Relaxed structures from a DFT study of a Si dangling bond (backed by two Si and one O) near the interface of SiO2 on Si0.75Ge0.25(001) strained to Si

They can include metastable forms and reference structures, such as a clean host or a free molecule. Learned potentials proposed many of the starting structures, and made any amorphous part.

A reaction's end (Ge20H6O69Si113), relaxed in r2SCAN:
208
Lattice="10.8886 0 0 0 10.8886 0 0.5327 0.1803 30.2467" pbc="T T T"
O 2.833 8.15 0.139
O 8.349 2.685 0.282
Si 1.422 1.409 0.382
Si 4.117 9.077 0.503
Si 4.389 4.13 0.64
Si 1.651 7.07 0.612
Si 9.163 9.101 0.743
Si 7.258 1.552 0.777
Si 7.537 7.318 0.76
Si 9.506 3.723 0.862
H 3.572 10.193 1.438
Si 2.812 5.407 1.874
Si 5.675 2.776 2.045
Si 8.378 5.477 1.986
Si 5.671 8.101 1.962
Si 0.109 8.212 1.97
Si 0.194 2.532 2.111
Si 8.313 10.843 2.099
Si 2.484 0.383 2.181
Si 1.49 4.068 3.331
Si 4.206 6.761 3.277
Si 4.197 1.473 3.377
Si 7.001 4.147 3.398
Si 9.708 6.816 3.385
Si 1.451 9.545 3.386
Si 6.855 9.564 3.4
Si 9.665 1.299 3.478
Si 2.887 8.178 4.664
Si 8.293 8.196 4.713
Ge 5.495 0.029 4.779
Si 2.872 2.816 4.764
Si 8.332 2.751 4.754
Ge 0.142 5.421 4.767
Ge 5.543 5.442 4.758
Ge 0.1 10.83 4.863
Ge 1.545 6.837 6.137
Si 4.159 9.51 6.149
Ge 1.517 1.402 6.159
Ge 6.941 1.414 6.159
Si 4.2 4.106 6.199
Si 9.661 4.061 6.175
Ge 6.949 6.845 6.152
Si 9.598 9.481 6.209
Si 8.307 5.43 7.524
Si 5.548 8.201 7.534
Si 11.008 8.158 7.535
Si 2.845 10.882 7.538
Si 11.013 2.733 7.563
Si 5.562 2.757 7.553
Si 2.872 5.467 7.57
Si 8.285 10.895 7.555
Si 4.19 1.387 8.875
Si 9.636 1.379 8.923
Si 1.513 4.074 8.903
Si 6.954 4.088 8.907
Si 4.208 6.848 8.928
Si 9.655 6.793 8.885
Si 1.478 9.522 8.893
Si 6.914 9.542 8.904
Si 8.297 8.166 10.223
Si 2.885 2.744 10.276
Si 8.301 2.753 10.302
Ge 5.575 5.444 10.297
Ge 11.003 5.408 10.28
Si 2.849 8.214 10.288
Ge 5.522 10.916 10.279
Ge 10.994 10.867 10.301
Si 9.596 9.478 11.65
Ge 1.534 1.377 11.686
Ge 6.89 1.422 11.709
Si 4.219 4.074 11.7
Si 9.657 4.069 11.715
Ge 1.513 6.798 11.68
Ge 6.979 6.837 11.703
Si 4.164 9.577 11.696
Si 10.935 8.108 13.013
Si 5.556 8.241 13.003
Si 8.222 10.828 12.991
Si 11.04 2.723 13.057
Si 2.911 5.437 13.075
Si 8.335 5.437 13.105
Si 2.856 10.912 13.146
Si 5.536 2.788 13.168
Si 9.604 1.293 14.256
Si 1.417 9.435 14.321
Si 1.555 4.063 14.416
Si 4.268 6.891 14.378
Si 6.879 9.533 14.435
Si 6.975 4.14 14.511
Si 9.647 6.806 14.506
Si 4.183 1.427 14.569
Si 10.896 10.757 15.591
Si 8.373 2.656 15.708
Si 2.803 8.163 15.705
Ge 11.09 5.417 15.825
Ge 5.769 5.746 15.849
Si 8.272 8.226 15.81
Ge 5.577 10.923 15.911
Si 3.026 2.981 15.953
O 1.075 0.9 16.291
Si 10.076 3.622 16.988
Si 4.206 4.61 17.09
Si 1.813 6.582 17.13
Si 3.954 9.616 17.098
Si 9.418 9.764 17.103
Si 7.296 1.167 17.158
Si 0.81 2.01 17.443
O 2.317 2.628 17.453
Ge 6.939 7.186 17.504
O 3.026 5.614 17.659
O 8.367 10.911 17.658
H 3.022 10.539 17.803
O 5.015 3.986 18.359
H 9.647 3.987 18.35
O 1.104 7.225 18.446
O 9.991 8.975 18.425
O 6.799 2.016 18.461
Si 5.34 8.572 18.612
O 11.203 1.202 18.755
Si 6.319 3.416 19.116
O 7.548 4.482 19.151
O 9.59 6.426 19.196
Si 10.63 7.682 19.177
Si 8.008 6.036 19.384
O 5.934 9.868 19.453
O 4.761 7.542 19.762
Si 10.916 1.248 20.342
O 5.846 3.128 20.618
O 9.325 1.192 20.698
O 11.036 8.15 20.671
O 0.663 2.624 20.869
Si 5.633 10.429 20.949
O 4.639 0.809 21.006
O 7.739 6.338 20.971
O 0.696 10.794 20.975
O 3.25 2.991 21.222
Si 4.56 7.688 21.368
Si 4.705 2.363 21.462
O 1.586 4.989 21.602
Si 10.925 9.457 21.617
O 7.03 10.918 21.569
O 3.033 7.29 21.716
Si 8.588 0.278 21.829
Si 1.772 3.369 21.769
O 4.927 9.218 21.775
O 9.344 9.736 21.865
O 5.515 6.693 22.201
Si 7.009 6.124 22.408
Si 2.321 6.09 22.533
O 6.975 4.566 22.869
O 5.187 2.546 22.999
O 0.776 9.182 23.018
O 8.735 1.01 23.254
O 1.503 2.849 23.272
O 3.462 5.264 23.333
O 1.32 6.698 23.637
O 7.705 6.977 23.597
Si 6.186 3.516 23.832
H 1.952 3.259 24.019
Si 0.659 8.067 24.178
O 10.015 7.755 24.495
Si 8.08 1.225 24.708
O 7.186 2.574 24.679
O 5.322 4.381 24.896
Si 3.902 5.138 24.874
Si 8.578 7.226 24.937
O 7.183 10.803 25.097
O 2.724 4.229 25.529
O 1.378 8.6 25.503
O 4.032 6.595 25.55
O 9.304 1.447 25.738
O 8.711 5.822 25.748
O 7.949 8.376 25.899
O 5.434 8.848 25.954
Si 6.883 9.576 26.123
H 2.813 10.607 26.075
O 0.736 2.707 26.377
Si 4.534 7.677 26.647
Si 2.134 9.444 26.654
Si 2.012 3.586 26.832
Si 10.137 2.243 26.864
O 9.335 3.616 27.215
Si 8.954 5.196 27.224
O 3.246 8.422 27.293
O 3.098 2.632 27.549
O 6.952 10.242 27.607
O 5.273 4.154 27.662
O 1.613 4.807 27.801
O 5.385 6.846 27.761
O 1.06 9.955 27.751
O 10.166 6.041 27.925
O 5.33 1.454 28.017
O 10.325 1.19 28.086
O 7.584 5.371 28.057
Si 4.525 2.836 28.268
Si 6.002 5.453 28.33
Si 6.171 0.248 28.702
Si 0.562 5.536 28.785
Si 11.012 10.775 28.788
O 9.907 9.751 29.409
O 1.366 6.732 29.525
O 5.155 10.121 29.481
H 7.73 7.293 29.579
O 7.214 0.936 29.714
O 4.352 3.171 29.843
O 10.892 4.459 29.835
O 5.744 5.391 29.938
O 0.961 0.352 30.079

A reaction's end (Ge20H6O69Si113), relaxed in r2SCAN:
208
Lattice="10.8886 0 0 0 10.8886 0 0.5327 0.1803 30.2467" pbc="T T T"
O 2.813 8.215 0.181
O 8.339 2.696 0.263
Si 1.448 1.367 0.359
Si 4.389 4.138 0.635
Si 1.661 7.115 0.61
Si 9.25 3.951 0.737
Si 7.396 7.458 0.744
Si 9.14 9.12 0.733
Si 3.896 9.377 0.67
Si 7.24 1.553 0.782
H 10.133 3.419 1.883
Si 2.831 5.433 1.865
Si 2.742 0.122 1.957
Si 5.659 2.764 2.043
Si 8.212 5.615 1.974
Si 0.089 8.214 1.961
Si 5.554 8.258 1.964
Si 8.319 10.856 2.101
Si 0.454 2.292 2.255
Si 4.217 1.377 3.322
Si 1.583 4.045 3.349
Si 4.223 6.785 3.273
Si 1.488 9.555 3.336
Si 6.985 4.138 3.389
Si 9.714 6.795 3.358
Si 6.883 9.553 3.42
Si 9.675 1.266 3.504
Si 2.941 2.747 4.749
Si 8.352 2.76 4.743
Ge 0.155 5.381 4.734
Si 2.879 8.167 4.652
Si 8.32 8.173 4.712
Ge 5.546 5.444 4.753
Ge 5.53 10.905 4.788
Ge 0.147 10.79 4.855
Ge 1.548 6.816 6.116
Ge 6.964 6.833 6.149
Si 4.17 9.495 6.137
Ge 1.541 1.384 6.152
Ge 6.964 1.412 6.154
Si 4.229 4.076 6.188
Si 9.68 4.052 6.172
Si 9.625 9.46 6.203
Si 2.881 5.439 7.545
Si 8.325 5.422 7.521
Si 0.137 8.136 7.532
Si 5.557 8.188 7.526
Si 2.866 10.865 7.535
Si 8.308 10.882 7.543
Si 0.144 2.716 7.553
Si 5.592 2.749 7.557
Si 4.211 1.374 8.869
Si 9.656 1.361 8.915
Si 1.528 4.059 8.895
Si 6.979 4.077 8.909
Si 4.219 6.825 8.911
Si 9.671 6.78 8.884
Si 1.498 9.503 8.887
Si 6.929 9.53 8.892
Si 8.31 8.156 10.217
Si 2.901 2.73 10.269
Si 8.323 2.736 10.299
Ge 5.589 5.431 10.29
Ge 11.02 5.392 10.276
Si 2.867 8.192 10.28
Ge 11.013 10.85 10.294
Ge 5.54 10.901 10.274
Si 9.609 9.465 11.645
Ge 1.55 1.363 11.68
Ge 6.906 1.408 11.706
Si 4.233 4.061 11.694
Si 9.674 4.055 11.713
Ge 1.528 6.784 11.677
Ge 6.991 6.826 11.697
Si 4.18 9.56 11.688
Si 10.948 8.096 13.008
Si 5.57 8.229 13.001
Si 8.237 10.815 12.988
Si 11.057 2.709 13.053
Si 2.925 5.424 13.071
Si 8.347 5.425 13.099
Si 2.871 10.897 13.139
Si 5.549 2.775 13.164
Si 9.618 1.281 14.252
Si 1.429 9.424 14.317
Si 1.569 4.05 14.414
Si 4.279 6.879 14.376
Si 6.891 9.521 14.433
Si 6.987 4.129 14.506
Si 9.658 6.795 14.502
Si 4.195 1.414 14.565
Si 10.907 10.745 15.589
Si 8.385 2.645 15.702
Si 2.813 8.152 15.703
Ge 11.102 5.406 15.819
Ge 5.779 5.734 15.848
Si 8.281 8.213 15.809
Ge 5.59 10.912 15.909
Si 3.036 2.966 15.953
O 1.082 0.886 16.296
Si 10.085 3.614 16.983
Si 4.217 4.598 17.089
Si 1.822 6.57 17.129
Si 3.963 9.607 17.095
Si 9.427 9.752 17.099
Si 7.308 1.158 17.156
Si 0.816 2 17.444
O 2.325 2.616 17.453
Ge 6.946 7.177 17.506
O 3.036 5.602 17.656
O 8.378 10.901 17.655
H 3.033 10.533 17.799
H 9.654 3.982 18.343
O 5.027 3.978 18.358
O 1.111 7.211 18.446
O 10.002 8.965 18.422
O 6.813 2.01 18.458
Si 5.345 8.564 18.613
O 11.197 1.199 18.757
Si 6.331 3.408 19.116
O 7.559 4.476 19.156
O 9.596 6.42 19.205
Si 10.639 7.674 19.177
Si 8.014 6.03 19.391
O 5.939 9.862 19.452
O 4.764 7.537 19.765
Si 10.918 1.248 20.345
O 5.856 3.12 20.618
O 9.329 1.198 20.717
O 11.046 8.148 20.669
O 0.673 2.623 20.865
Si 5.635 10.426 20.946
O 4.641 0.807 21
O 7.742 6.333 20.978
O 0.698 10.793 20.974
O 3.258 2.993 21.221
Si 4.562 7.687 21.371
Si 4.711 2.359 21.459
O 1.591 4.99 21.596
Si 10.928 9.455 21.615
O 7.032 10.917 21.566
O 3.034 7.293 21.719
Si 8.588 0.273 21.837
Si 1.779 3.371 21.765
O 4.929 9.219 21.774
O 9.346 9.731 21.858
O 5.518 6.696 22.208
Si 7.011 6.126 22.417
Si 2.316 6.093 22.532
O 6.972 4.569 22.881
O 5.192 2.539 22.997
O 0.774 9.185 23.018
O 8.724 0.985 23.274
O 1.507 2.852 23.269
O 3.456 5.271 23.338
O 1.302 6.697 23.627
O 7.709 6.981 23.605
Si 6.182 3.513 23.837
H 1.944 3.27 24.018
Si 0.658 8.07 24.178
O 10.013 7.776 24.513
Si 8.073 1.222 24.726
O 7.184 2.574 24.684
O 5.308 4.37 24.898
Si 3.894 5.141 24.878
Si 8.575 7.24 24.948
O 7.176 10.811 25.146
O 2.704 4.247 25.533
O 1.396 8.593 25.496
O 4.03 6.592 25.56
O 9.303 1.457 25.746
O 8.72 5.831 25.755
O 7.938 8.379 25.918
O 5.423 8.843 25.948
H 2.823 10.602 26.085
Si 6.865 9.573 26.157
O 0.744 2.697 26.376
Si 4.534 7.675 26.657
Si 2.14 9.437 26.657
Si 2.019 3.575 26.834
Si 10.145 2.243 26.869
O 9.357 3.625 27.23
Si 8.969 5.204 27.226
O 3.244 8.413 27.304
O 3.123 2.629 27.525
O 5.292 4.167 27.661
O 1.05 9.949 27.739
O 6.896 10.206 27.655
O 1.614 4.769 27.837
O 5.404 6.847 27.757
O 10.184 6.045 27.931
O 5.363 1.481 28.019
O 10.332 1.193 28.092
O 7.609 5.375 28.077
Si 4.54 2.849 28.261
Si 6.021 5.461 28.335
Si 6.139 0.25 28.742
Si 0.585 5.556 28.789
Si 11.009 10.766 28.782
O 9.894 9.749 29.395
O 1.399 6.746 29.512
H 7.663 7.358 29.562
O 5.096 10.218 29.566
O 7.235 0.933 29.713
O 4.336 3.195 29.832
O 10.893 4.505 29.883
O 5.774 5.384 29.944
O 0.957 0.325 30.081

A reaction's end (Ge20H6O69Si113), relaxed in r2SCAN:
208
Lattice="10.8886 0 0 0 10.8886 0 0.5327 0.1803 30.2467" pbc="T T T"
O 8.034 2.825 0.083
O 2.796 8.159 0.147
Si 4.356 4.086 0.617
Si 1.639 7.083 0.625
Si 3.928 9.271 0.619
Si 1.506 1.326 0.66
Si 7.164 1.572 0.735
Si 9.299 3.693 0.698
Si 7.58 7.43 0.746
Si 9.293 9.216 0.823
Si 10.577 2.086 1.771
Si 2.855 5.445 1.851
Si 5.641 8.209 1.901
Si 8.367 5.498 1.954
Si 2.829 10.839 2.006
Si 8.318 0.042 2.106
Si 5.621 2.746 2.059
Si 0.137 8.19 2.05
H 0.667 3.365 2.594
Si 4.189 1.369 3.334
Si 4.254 6.809 3.261
Si 6.99 4.143 3.37
Si 9.707 6.786 3.402
Si 1.509 9.517 3.411
Si 6.861 9.581 3.393
Si 1.627 4.232 3.453
Si 9.585 1.284 3.638
Si 2.891 2.739 4.743
Ge 5.548 5.446 4.742
Si 2.907 8.161 4.706
Si 8.298 8.197 4.702
Si 8.296 2.802 4.824
Ge 0.142 5.456 4.843
Ge 5.514 10.915 4.803
Ge 0.146 10.808 4.873
Ge 6.951 6.848 6.148
Ge 1.515 1.4 6.186
Ge 6.929 1.418 6.2
Si 4.209 4.079 6.172
Si 9.665 4.075 6.225
Ge 1.567 6.854 6.198
Si 4.176 9.507 6.174
Si 9.614 9.47 6.205
Si 8.307 5.452 7.546
Si 5.557 8.192 7.55
Si 11.013 2.726 7.59
Si 5.551 2.763 7.579
Si 2.885 5.431 7.574
Si 11.011 8.168 7.568
Si 2.853 10.879 7.557
Si 8.298 10.887 7.557
Si 4.187 1.387 8.896
Si 9.637 1.367 8.939
Si 1.52 4.064 8.922
Si 6.955 4.094 8.92
Si 4.216 6.828 8.931
Si 9.659 6.801 8.91
Si 1.483 9.528 8.917
Si 6.926 9.536 8.913
Si 8.302 8.169 10.245
Si 2.883 2.735 10.3
Si 8.302 2.75 10.309
Ge 5.579 5.441 10.316
Ge 11.009 5.404 10.291
Si 2.856 8.201 10.291
Ge 5.529 10.911 10.284
Ge 10.999 10.868 10.324
Ge 1.535 1.374 11.71
Ge 6.892 1.419 11.717
Si 4.221 4.07 11.715
Si 9.661 4.064 11.723
Ge 1.519 6.793 11.69
Ge 6.983 6.835 11.718
Si 9.6 9.478 11.669
Si 4.17 9.568 11.699
Si 10.941 8.103 13.022
Si 5.559 8.238 13.014
Si 8.223 10.828 13.002
Si 11.04 2.721 13.073
Si 2.913 5.433 13.087
Si 8.339 5.431 13.114
Si 5.538 2.783 13.179
Si 2.863 10.902 13.154
Si 9.603 1.291 14.267
Si 1.423 9.427 14.329
Si 1.557 4.059 14.429
Si 4.27 6.887 14.387
Si 6.88 9.53 14.443
Si 6.979 4.134 14.519
Si 9.652 6.8 14.513
Si 4.187 1.42 14.577
Si 10.9 10.752 15.592
Si 8.375 2.653 15.72
Si 2.808 8.159 15.716
Ge 11.093 5.415 15.835
Si 8.278 8.223 15.811
Ge 5.771 5.739 15.854
Ge 5.581 10.919 15.919
Si 3.027 2.971 15.963
O 1.081 0.899 16.283
Si 10.079 3.62 16.997
Si 4.21 4.601 17.097
Si 1.82 6.575 17.137
Si 3.958 9.615 17.107
Si 9.424 9.759 17.105
Si 7.301 1.16 17.165
Si 0.809 2.002 17.441
O 2.318 2.618 17.463
Ge 6.944 7.181 17.501
O 3.031 5.605 17.666
O 8.372 10.904 17.662
H 3.028 10.538 17.816
O 5.02 3.976 18.363
H 9.66 3.976 18.364
O 9.996 8.966 18.424
O 6.805 2.007 18.468
O 1.111 7.219 18.452
Si 5.35 8.567 18.611
O 11.179 1.182 18.738
Si 6.326 3.409 19.118
O 7.553 4.477 19.146
O 9.593 6.414 19.187
Si 10.632 7.671 19.174
Si 8.011 6.031 19.378
O 5.953 9.857 19.454
O 4.772 7.533 19.757
Si 10.914 1.235 20.329
O 5.859 3.124 20.622
O 9.33 1.192 20.716
O 11.029 8.135 20.669
O 0.68 2.609 20.834
Si 5.646 10.418 20.949
O 4.654 0.799 21
O 7.741 6.338 20.964
O 0.699 10.781 20.952
O 3.263 2.969 21.218
Si 4.565 7.681 21.362
Si 4.72 2.35 21.461
O 1.611 4.976 21.535
Si 10.93 9.449 21.605
O 7.039 10.908 21.576
Si 1.781 3.36 21.737
O 3.034 7.292 21.698
Si 8.594 0.272 21.844
O 4.936 9.209 21.772
O 9.352 9.731 21.868
O 5.514 6.682 22.196
Si 7.014 6.126 22.403
Si 2.314 6.077 22.487
O 6.988 4.568 22.868
O 5.204 2.535 22.997
O 0.792 9.176 22.997
O 1.486 2.867 23.245
O 8.73 0.991 23.276
O 3.45 5.265 23.307
O 1.264 6.658 23.558
O 7.706 6.994 23.584
Si 6.194 3.518 23.828
H 1.924 3.282 23.995
Si 0.663 8.039 24.134
O 10.017 7.778 24.486
Si 8.077 1.227 24.728
O 7.194 2.583 24.684
Si 3.899 5.15 24.846
O 5.316 4.386 24.875
Si 8.578 7.247 24.923
O 7.17 10.821 25.141
O 1.447 8.518 25.438
O 2.717 4.259 25.513
O 4.032 6.602 25.523
O 8.709 5.841 25.731
O 9.305 1.451 25.753
O 7.955 8.391 25.894
O 5.435 8.827 25.927
H 2.871 10.558 25.947
Si 6.869 9.569 26.136
O 0.733 2.751 26.326
Si 4.533 7.668 26.637
Si 2.167 9.426 26.56
Si 10.147 2.282 26.846
Si 2.014 3.605 26.81
O 9.33 3.644 27.188
Si 8.95 5.222 27.207
O 3.25 8.425 27.276
O 3.096 2.635 27.509
O 5.293 4.138 27.637
O 1.031 9.983 27.565
O 6.892 10.181 27.643
O 1.618 4.802 27.815
O 5.37 6.825 27.75
O 10.169 6.058 27.908
O 5.34 1.447 27.988
O 10.382 1.27 28.093
O 7.587 5.399 28.05
Si 4.529 2.825 28.224
Si 6.002 5.441 28.32
Si 6.093 0.204 28.716
Si 11.277 10.936 28.702
Si 0.547 5.527 28.78
O 1.629 0.684 29.523
O 5.024 10.163 29.499
O 1.328 6.703 29.569
H 7.811 7.358 29.562
O 10.317 10.004 29.616
O 7.153 0.832 29.753
O 4.306 3.138 29.802
O 10.837 4.413 29.784
O 5.737 5.338 29.924

A reaction's end (Ge20H6O69Si113), relaxed in r2SCAN:
208
Lattice="10.8886 0 0 0 10.8886 0 0.5327 0.1803 30.2467" pbc="T T T"
O 8.332 2.71 0.246
O 2.82 8.198 0.152
Si 4.408 4.116 0.635
Si 1.662 7.103 0.594
Si 3.941 9.321 0.627
Si 1.287 1.282 0.709
Si 9.147 9.105 0.745
Si 7.254 1.567 0.76
Si 9.447 3.781 0.834
Si 7.457 7.38 0.757
Si 2.817 5.417 1.844
Si 5.586 8.205 1.94
Si 2.832 0.042 1.969
Si 8.326 5.526 1.964
Si 0.101 8.205 1.964
Si 5.687 2.772 2.051
Si 8.295 10.852 2.093
Si 0.051 2.61 2.176
Si 4.219 1.406 3.323
Si 1.506 4.073 3.316
Si 4.208 6.778 3.256
Si 1.474 9.556 3.341
Si 7.004 4.153 3.395
Si 9.704 6.808 3.373
Si 6.856 9.553 3.406
Si 9.617 1.28 3.517
Si 2.88 2.763 4.708
Ge 5.538 5.449 4.741
Si 2.875 8.174 4.651
Si 8.301 8.19 4.708
Si 8.315 2.759 4.778
Ge 0.144 5.413 4.758
Ge 0.128 10.823 4.839
Ge 5.512 10.914 4.787
Ge 1.523 1.399 6.148
Ge 1.54 6.837 6.127
Ge 6.948 6.843 6.143
Si 4.158 9.503 6.138
Ge 6.934 1.413 6.174
Si 4.195 4.081 6.154
Si 9.666 4.062 6.177
Si 9.613 9.48 6.188
Si 5.551 2.76 7.548
Si 2.872 5.45 7.539
Si 8.307 5.433 7.519
Si 5.547 8.197 7.526
Si 11.008 8.156 7.529
Si 2.848 10.876 7.53
Si 8.296 10.889 7.544
Si 11.019 2.728 7.556
Si 4.188 1.384 8.87
Si 9.641 1.373 8.915
Si 1.517 4.072 8.893
Si 6.952 4.087 8.899
Si 4.208 6.833 8.908
Si 9.654 6.794 8.88
Si 1.48 9.517 8.886
Si 6.918 9.538 8.893
Si 8.297 8.165 10.219
Si 2.884 2.742 10.27
Si 8.302 2.749 10.292
Ge 5.575 5.442 10.29
Ge 11.006 5.406 10.271
Si 2.852 8.203 10.274
Ge 5.527 10.913 10.269
Ge 10.997 10.863 10.296
Si 9.597 9.476 11.646
Ge 1.535 1.374 11.68
Ge 6.892 1.419 11.703
Si 4.22 4.071 11.694
Si 9.658 4.066 11.705
Ge 1.515 6.795 11.674
Ge 6.979 6.835 11.697
Si 4.167 9.57 11.683
Si 11.04 2.721 13.05
Si 10.938 8.107 13.008
Si 5.558 8.239 12.999
Si 8.225 10.826 12.987
Si 2.912 5.435 13.069
Si 8.336 5.434 13.098
Si 2.86 10.907 13.136
Si 5.537 2.785 13.163
Si 9.607 1.291 14.252
Si 1.42 9.434 14.317
Si 1.556 4.06 14.41
Si 4.269 6.889 14.374
Si 6.88 9.531 14.431
Si 6.977 4.138 14.505
Si 9.648 6.803 14.501
Si 4.185 1.423 14.563
Si 10.897 10.754 15.589
Si 8.375 2.654 15.703
Si 2.806 8.162 15.702
Ge 11.091 5.414 15.82
Ge 5.77 5.743 15.845
Si 8.272 8.222 15.807
Si 3.026 2.977 15.948
Ge 5.58 10.921 15.908
O 1.072 0.893 16.3
Si 10.076 3.621 16.984
Si 4.208 4.606 17.086
Si 1.815 6.579 17.124
Si 3.957 9.615 17.098
Si 9.418 9.76 17.099
Si 7.299 1.166 17.155
Si 0.809 2.009 17.446
O 2.317 2.627 17.449
Ge 6.939 7.184 17.503
O 3.028 5.61 17.653
O 8.369 10.909 17.655
H 3.025 10.54 17.802
H 9.646 3.989 18.345
O 5.018 3.984 18.356
O 1.107 7.223 18.441
O 9.995 8.974 18.422
O 6.804 2.016 18.458
Si 5.341 8.571 18.616
O 11.202 1.211 18.766
Si 6.321 3.415 19.114
O 7.549 4.483 19.152
O 9.594 6.424 19.193
Si 10.634 7.68 19.173
Si 8.012 6.036 19.383
O 5.937 9.865 19.459
O 4.76 7.54 19.764
Si 10.921 1.247 20.354
O 5.849 3.125 20.617
O 9.332 1.191 20.719
O 11.044 8.146 20.667
O 0.671 2.619 20.887
O 4.647 0.805 21.016
O 7.749 6.34 20.971
Si 5.64 10.423 20.957
O 0.702 10.789 20.976
O 3.259 2.989 21.238
Si 4.565 7.682 21.373
Si 4.715 2.36 21.469
O 1.588 4.984 21.626
Si 10.934 9.45 21.617
O 7.038 10.91 21.578
O 3.04 7.283 21.726
Si 8.595 0.267 21.843
Si 1.78 3.364 21.787
O 4.934 9.212 21.781
O 9.352 9.725 21.866
O 5.522 6.684 22.199
Si 7.019 6.122 22.409
Si 2.329 6.087 22.551
O 6.994 4.563 22.868
O 5.207 2.543 23.004
O 0.785 9.175 23.018
O 8.743 0.981 23.278
O 1.516 2.84 23.29
O 3.473 5.258 23.344
O 7.707 6.979 23.601
O 1.338 6.701 23.662
Si 6.208 3.514 23.834
H 1.973 3.245 24.034
Si 0.665 8.071 24.188
O 10.019 7.756 24.494
Si 8.091 1.217 24.73
O 7.208 2.573 24.683
O 5.346 4.383 24.896
Si 3.92 5.131 24.882
Si 8.581 7.228 24.939
O 7.187 10.809 25.142
O 2.752 4.211 25.541
O 1.365 8.619 25.518
O 4.037 6.586 25.561
O 8.721 5.821 25.748
O 9.32 1.441 25.756
O 7.953 8.373 25.908
O 5.435 8.84 25.946
Si 6.881 9.566 26.148
H 2.825 10.609 26.083
O 0.757 2.7 26.386
Si 4.54 7.674 26.652
Si 2.144 9.448 26.665
Si 2.034 3.578 26.843
Si 10.156 2.245 26.874
O 9.356 3.62 27.217
Si 8.968 5.198 27.223
O 3.25 8.417 27.293
O 3.113 2.629 27.577
O 6.925 10.196 27.647
O 5.283 4.168 27.652
O 1.628 4.8 27.81
O 5.403 6.848 27.759
O 1.089 9.971 27.779
O 10.18 6.042 27.923
O 5.371 1.461 27.967
O 10.352 1.206 28.109
O 7.601 5.369 28.062
Si 4.566 2.833 28.25
Si 6.018 5.459 28.33
Si 6.154 0.247 28.717
Si 0.579 5.547 28.783
Si 11.022 10.781 28.802
O 9.914 9.76 29.412
O 1.38 6.75 29.506
O 5.103 10.21 29.534
H 7.707 7.329 29.568
O 7.222 0.95 29.698
O 4.421 3.127 29.838
O 10.919 4.469 29.847
O 5.761 5.378 29.936
H 2.344 2.411 29.972
O 0.964 0.349 30.107
